Relaxed crystal structures

PO2F (P21), relaxed in r2SCAN+rVV10:
{"group": "P2_1", "cell": {"a": 5.084, "b": 4.592, "c": 5.095, "beta": 124.31}, "sites": [["P", "2a", 0.1882, 0, 0.0057], ["O", "2a", 0.0778, 0.3243, 0.9891], ["O", "2a", 0.2456, 0.9204, 0.7679], ["F", "2a", 0.473, -0.03, 0.3497]]}

PF3 (P63), relaxed in r2SCAN+rVV10:
{"group": "P6_3", "cell": {"a": 4.837, "c": 7.408}, "sites": [["P", "2b", "1/3", "2/3", 0.116], ["F", "6c", 0.322, 0.379, 0.0091]]}

AlP3O6N2 (C2), relaxed in r2SCAN+rVV10:
{"group": "C2", "cell": {"a": 6.824, "b": 6.669, "c": 6.629, "beta": 88.06}, "sites": [["Al", "2a", 0, 0.198, 0], ["P", "2b", 0, 0.8377, 0.5], ["P", "4c", 0.3141, 0.0015, 0.7342], ["O", "4c", 0.2037, 0.0525, 0.933], ["O", "4c", 0.4584, 0.8353, 0.7828], ["O", "4c", 0.4521, 0.1913, 0.6865], ["N", "4c", 0.186, 0.962, 0.5484]]}

BP3O6N2 (C2), relaxed in r2SCAN+rVV10:
{"group": "C2", "cell": {"a": 6.499, "b": 6.399, "c": 6.275, "beta": 87.4}, "sites": [["B", "2a", 0, 0.18, 0], ["P", "2b", 0, 0.8206, 0.5], ["P", "4c", 0.3114, -0.0168, 0.7531], ["O", "4c", 0.1798, 0.0438, 0.9532], ["O", "4c", 0.4577, 0.8071, 0.8143], ["O", "4c", 0.463, 0.1744, 0.7047], ["N", "4c", 0.1991, 0.9462, 0.5426]]}

PO2F (P212121), relaxed in r2SCAN+rVV10:
{"group": "P2_12_12_1", "cell": {"a": 5.14, "b": 4.565, "c": 8.281}, "sites": [["P", "4a", 0.1834, 0.7989, 0.2539], ["O", "4a", 0.0842, 0.1258, 0.2515], ["O", "4a", 0.3777, 0.7261, 0.1343], ["F", "4a", 0.266, 0.7575, 0.4292]]}

PO2F (R3m), relaxed in r2SCAN+rVV10:
{"group": "R3m", "cell": {"a": 10.725, "c": 5.014}, "sites": [["P", "9b", 0.0903, 0.9097, 0], ["O", "9b", 0.1554, 0.8446, 0.156], ["O", "9b", 0.256, 0.744, 0.7138], ["F", "9b", 0.0991, 0.9009, 0.6963]]}
